Relaxed structures: Pm-3n V3Sn(110) on Im-3m W(110)

2 cells of V3Sn(110) on 9 of W(110), with [1-1-1] along [1-15]; the film is strained by −3.8% and −3.8% in the plane and +4.8% along its normal. The learned potential PET-MAD placed the film on the substrate, for up to three pairs of terminations. DFT then relaxed up to 6 Å on each side of the interface, with the rest of the substrate held and the rest of the film rigid, and the same atoms of each slab alone.

The interface (16 Sn, 48 V and 54 W atoms), relaxed in r2SCAN+rVV10:
118
Lattice="-2.7356 -7.7376 0 8.2069 0 0 0 0 40.32" pbc="T T F"
W -1.823 -6.445 6.888
W 0.913 -6.445 6.888
W 3.648 -6.445 6.888
W 0.001 -3.866 6.888
W 2.737 -3.866 6.888
W 5.472 -3.866 6.888
W 1.825 -1.287 6.888
W 4.56 -1.287 6.888
W 7.296 -1.287 6.888
W -2.734 -7.736 9.039
W 0.001 -7.736 9.039
W 2.737 -7.736 9.039
W -0.911 -5.157 9.039
W 1.825 -5.157 9.039
W 4.561 -5.157 9.039
W 0.913 -2.578 9.039
W 3.649 -2.578 9.039
W 6.384 -2.578 9.039
W -1.824 -6.448 11.267
W 0.912 -6.448 11.267
W 3.647 -6.448 11.267
W 0 -3.869 11.267
W 2.736 -3.869 11.267
W 5.471 -3.869 11.267
W 1.824 -1.29 11.267
W 4.559 -1.29 11.267
W 7.295 -1.29 11.267
W -0.911 -5.157 13.503
W 1.826 -5.161 13.504
W 4.558 -5.159 13.503
W 0.914 -2.58 13.502
W 3.648 -2.579 13.504
W 6.383 -2.579 13.502
W -0.001 -0.002 13.499
W 2.737 -0.001 13.505
W 5.47 -0.002 13.506
W -1.824 -6.453 15.726
W 0.914 -6.452 15.731
W 3.647 -6.454 15.732
W 0.006 -3.865 15.724
W 2.738 -3.862 15.741
W 5.468 -3.867 15.727
W 1.825 -1.29 15.737
W 4.556 -1.29 15.747
W 7.295 -1.288 15.733
W -0.914 -5.182 17.909
W 1.834 -5.152 17.932
W 4.561 -5.142 17.937
W 6.388 -2.561 17.923
W 2.716 -7.726 17.987
W 5.464 -7.73 17.975
W 0.919 -2.583 17.972
W 3.654 -2.562 18.016
W 2.723 -0.037 17.968
V 5.577 -3.837 19.942
V -1.882 -6.473 20.048
V 0.817 -6.482 19.964
V 0.004 -3.899 19.982
V 7.309 -1.183 20
V 3.656 -6.245 20.064
V 2.752 -3.923 20.133
V 1.74 -1.444 20.138
V 4.544 -1.279 20.218
V 1.576 -5.952 21.845
V 6.889 -2.491 21.848
V -1.055 -4.978 21.874
Sn -0.505 -7.584 22.316
Sn 3.59 -7.66 22.369
Sn 4.679 -3.773 22.393
Sn 1.135 -3.397 22.406
V 2.856 -5.26 23.534
V 0.165 -1.214 23.549
V 5.695 -6.071 23.561
V 3.065 -2.011 23.585
V 1.578 -7.524 24.331
V 0.214 -5.568 24.25
V -1.15 -3.629 24.289
V 5.733 -1.831 24.345
V 4.323 -7.078 25.08
V 1.629 -3.167 25.144
V 1.67 -0.249 25.102
V 4.386 -4.111 25.151
Sn -1.793 -5.59 26.16
Sn 2.307 -5.593 26.157
Sn -0.429 -1.724 26.157
Sn 3.678 -1.721 26.16
V 0.233 -7.059 27.156
V 0.284 -4.122 27.157
V 5.704 -3.19 27.156
V 5.755 -0.253 27.157
V -2.482 -7.527 27.981
V 4.358 -5.593 27.981
V 2.989 -3.658 27.981
V 1.622 -1.724 27.981
V 1.649 -6.057 28.813
V -1.137 -5.123 28.813
V 7.121 -2.188 28.813
V 4.335 -1.255 28.813
Sn -0.433 -7.529 29.77
Sn 3.68 -7.523 29.772
Sn 0.944 -3.654 29.772
Sn 5.038 -3.66 29.77
V 5.708 -6.087 30.816
V 3.01 -5.093 30.817
V 2.972 -2.218 30.816
V 0.274 -1.225 30.817
V 1.623 -7.531 31.536
V 0.25 -5.591 31.535
V -1.113 -3.662 31.536
V 5.721 -1.722 31.535
V 4.287 -7.093 32.426
V 4.428 -4.091 32.423
V 1.552 -3.225 32.426
V 1.693 -0.223 32.423
Sn -1.768 -5.571 33.48
Sn 2.271 -5.617 33.478
Sn -0.464 -1.749 33.478
Sn 3.703 -1.703 33.48

The strained slab of Pm-3n V3Sn(110) alone (16 Sn and 48 V atoms), relaxed in r2SCAN+rVV10:
64
Lattice="-2.7356 -7.7376 0 8.2069 0 0 0 0 26.88" pbc="T T F"
V 0.146 -7.143 6.657
V 0.457 -3.992 6.654
V 5.62 -3.281 6.657
V 5.959 -0.163 6.654
V -2.481 -7.467 7.555
V 4.384 -5.599 7.565
V 2.995 -3.603 7.556
V 1.652 -1.736 7.564
V 1.655 -6.062 7.902
V -1.117 -5.114 7.928
V 7.133 -2.187 7.927
V 4.355 -1.244 7.926
Sn 3.615 -7.573 9.271
Sn -0.348 -7.47 9.262
Sn 0.883 -3.709 9.27
Sn 5.125 -3.6 9.263
V 5.723 -6.079 10.214
V 3.026 -5.09 10.218
V 2.987 -2.21 10.214
V 0.289 -1.223 10.218
V 1.633 -7.54 11.108
V 0.248 -5.583 11.111
V -1.101 -3.671 11.107
V 5.72 -1.713 11.111
V 4.341 -7.058 11.872
V 4.372 -4.133 11.864
V 1.605 -3.189 11.872
V 1.637 -0.264 11.864
Sn -1.799 -5.595 12.868
Sn 2.301 -5.598 12.864
Sn -0.434 -1.73 12.864
Sn 3.672 -1.727 12.868
V 0.228 -7.064 13.863
V 0.278 -4.127 13.865
V 5.699 -3.196 13.863
V 5.75 -0.258 13.865
V -2.487 -7.533 14.688
V 4.352 -5.599 14.689
V 2.984 -3.664 14.688
V 1.617 -1.73 14.689
V 1.644 -6.063 15.521
V -1.142 -5.129 15.521
V 7.115 -2.194 15.521
V 4.329 -1.26 15.521
Sn -0.439 -7.535 16.478
Sn 3.675 -7.529 16.48
Sn 0.939 -3.66 16.48
Sn 5.032 -3.666 16.478
V 5.702 -6.093 17.524
V 3.004 -5.099 17.524
V 2.967 -2.224 17.524
V 0.269 -1.23 17.524
V 1.617 -7.536 18.244
V 0.245 -5.597 18.242
V -1.118 -3.667 18.244
V 5.716 -1.728 18.242
V 4.282 -7.099 19.133
V 4.423 -4.097 19.13
V 1.546 -3.23 19.133
V 1.687 -0.228 19.13
Sn -1.774 -5.577 20.188
Sn 2.266 -5.623 20.186
Sn -0.47 -1.754 20.186
Sn 3.698 -1.708 20.188

The interface (16 Sn, 48 V and 54 W atoms), relaxed in r2SCAN+rVV10:
118
Lattice="-2.7356 -7.7376 0 8.2069 0 0 0 0 40.32" pbc="T T F"
W -1.823 -6.445 6.546
W 0.913 -6.445 6.546
W 3.648 -6.445 6.546
W 0.001 -3.866 6.546
W 2.737 -3.866 6.546
W 5.472 -3.866 6.546
W 1.825 -1.287 6.546
W 4.56 -1.287 6.546
W 7.296 -1.287 6.546
W -2.734 -7.736 8.697
W 0.001 -7.736 8.697
W 2.737 -7.736 8.697
W -0.911 -5.157 8.697
W 1.825 -5.157 8.697
W 4.561 -5.157 8.697
W 0.913 -2.578 8.697
W 3.649 -2.578 8.697
W 6.384 -2.578 8.697
W -1.824 -6.448 10.925
W 0.912 -6.448 10.925
W 3.647 -6.448 10.925
W 0 -3.869 10.925
W 2.736 -3.869 10.925
W 5.471 -3.869 10.925
W 1.824 -1.29 10.925
W 4.559 -1.29 10.925
W 7.295 -1.29 10.925
W -2.732 -7.736 13.159
W 2.735 -7.737 13.159
W -0.914 -5.164 13.16
W 1.821 -5.163 13.159
W 4.562 -5.157 13.159
W 0.909 -2.579 13.161
W 3.645 -2.576 13.159
W 6.385 -2.58 13.161
W 2.733 0 13.163
W -1.815 -6.458 15.414
W 0.897 -6.451 15.407
W 3.655 -6.455 15.382
W -0.002 -3.876 15.395
W 2.726 -3.871 15.379
W 5.475 -3.874 15.376
W 1.821 -1.279 15.405
W 4.554 -1.282 15.382
W 7.303 -1.285 15.389
W 3.644 -2.583 17.535
W 2.751 -7.712 17.593
W -0.923 -5.176 17.648
W 1.838 -5.165 17.607
W 4.543 -5.199 17.594
W 0.913 -2.56 17.614
W 6.392 -2.553 17.56
W -0.002 -7.723 17.695
W 0.005 -0.008 17.691
V 2.763 -3.859 19.602
V 0.161 -3.801 19.631
V 0.956 -6.23 19.824
V 7.213 -1.383 19.791
Sn 4.389 -1.153 19.849
V 3.634 -6.439 19.853
Sn 5.698 -4.075 19.857
V -1.839 -6.708 19.97
V 1.628 -1.289 19.961
V 3.89 -3.25 21.592
V 2.065 -4.793 21.847
V 7.851 -0.642 21.847
V -0.42 -3.695 21.877
V 2.415 -7.454 21.98
Sn -0.02 -6.332 22.506
Sn 4.479 -5.878 22.605
Sn 1.692 -2.18 22.706
Sn 5.87 -2.109 22.882
V -1.94 -7.594 23.838
V 6.521 -4.538 23.814
V 3.757 -0.754 23.847
V 3.674 -3.631 23.902
V 2.231 -6.031 24.489
V 0.93 -4.254 24.503
V -0.332 -2.179 24.627
V 6.432 -0.108 24.576
V -0.402 -6.508 25.452
V 5.022 -5.574 25.451
V 5.069 -2.639 25.452
V 2.286 -1.705 25.451
Sn -1.11 -4.106 26.45
Sn 2.99 -4.109 26.446
Sn 0.254 -0.24 26.446
Sn 4.361 -0.237 26.45
V 3.703 -6.506 27.447
V 0.916 -5.575 27.445
V 0.967 -2.637 27.447
V 6.388 -1.706 27.445
V -1.791 -6.047 28.218
V 5.041 -4.103 28.22
V 3.681 -2.178 28.218
V 2.305 -0.234 28.22
V 2.289 -7.505 29.121
V 2.323 -4.58 29.096
V -0.447 -3.637 29.121
V 7.794 -0.712 29.096
Sn 0.229 -6.061 30.045
Sn 4.396 -6.017 30.039
Sn 5.7 -2.192 30.045
Sn 1.661 -2.148 30.039
V -1.782 -7.483 31.144
V 3.689 -3.615 31.144
V 6.427 -4.577 31.223
V 3.692 -0.709 31.223
V 2.311 -6.021 31.793
V 0.966 -4.114 31.794
V -0.424 -2.152 31.793
V 6.437 -0.245 31.794
V -0.407 -6.518 32.671
V 4.933 -5.648 32.674
V 5.065 -2.649 32.671
V 2.198 -1.779 32.674
Sn 2.936 -4.159 33.812
Sn 0.2 -0.29 33.812

The strained slab of Pm-3n V3Sn(110) alone (16 Sn and 48 V atoms), relaxed in r2SCAN+rVV10:
64
Lattice="-2.7356 -7.7376 0 8.2069 0 0 0 0 28" pbc="T T F"
Sn -1.058 -4.459 6.638
Sn 4.413 -0.591 6.638
V 3.955 -6.868 7.737
V 1.22 -2.999 7.737
V 0.936 -5.974 7.763
V 6.407 -2.105 7.763
V 5.028 -4.152 8.567
V 2.292 -0.283 8.567
V -1.757 -6.106 8.701
V 3.714 -2.238 8.701
V 2.284 -4.585 9.238
V 7.755 -0.716 9.238
V 2.333 -7.559 9.282
V -0.402 -3.69 9.282
Sn 0.314 -6.108 10.4
Sn 4.317 -6.069 10.37
Sn 1.581 -2.2 10.37
Sn 5.785 -2.239 10.4
V -1.826 -7.524 11.35
V 3.645 -3.656 11.35
V 6.449 -4.677 11.36
V 3.713 -0.808 11.36
V 2.319 -6.064 12.217
V 0.949 -4.136 12.178
V -0.417 -2.195 12.217
V 6.421 -0.267 12.178
V -0.404 -6.522 13.004
V 5.02 -5.588 13.003
V 5.067 -2.653 13.004
V 2.284 -1.72 13.003
Sn -1.112 -4.12 14.002
Sn 2.988 -4.123 13.998
Sn 0.253 -0.254 13.998
Sn 4.36 -0.252 14.002
V 3.701 -6.521 14.999
V 0.915 -5.589 14.997
V 0.966 -2.652 14.999
V 6.386 -1.72 14.997
V -1.792 -6.062 15.77
V 5.039 -4.117 15.771
V 3.679 -2.193 15.77
V 2.303 -0.249 15.771
V 2.321 -4.595 16.648
V 7.793 -0.726 16.648
V 2.287 -7.52 16.672
V -0.448 -3.651 16.672
Sn 0.227 -6.075 17.597
Sn 4.395 -6.031 17.591
Sn 1.659 -2.162 17.591
Sn 5.699 -2.206 17.597
V -1.784 -7.498 18.696
V 3.687 -3.629 18.696
V 6.426 -4.592 18.774
V 3.69 -0.723 18.774
V 2.31 -6.036 19.345
V 0.964 -4.129 19.346
V -0.426 -2.167 19.345
V 6.436 -0.26 19.346
V -0.408 -6.532 20.223
V 4.932 -5.662 20.225
V 5.063 -2.663 20.223
V 2.196 -1.793 20.225
Sn 2.934 -4.173 21.364
Sn 0.198 -0.304 21.364
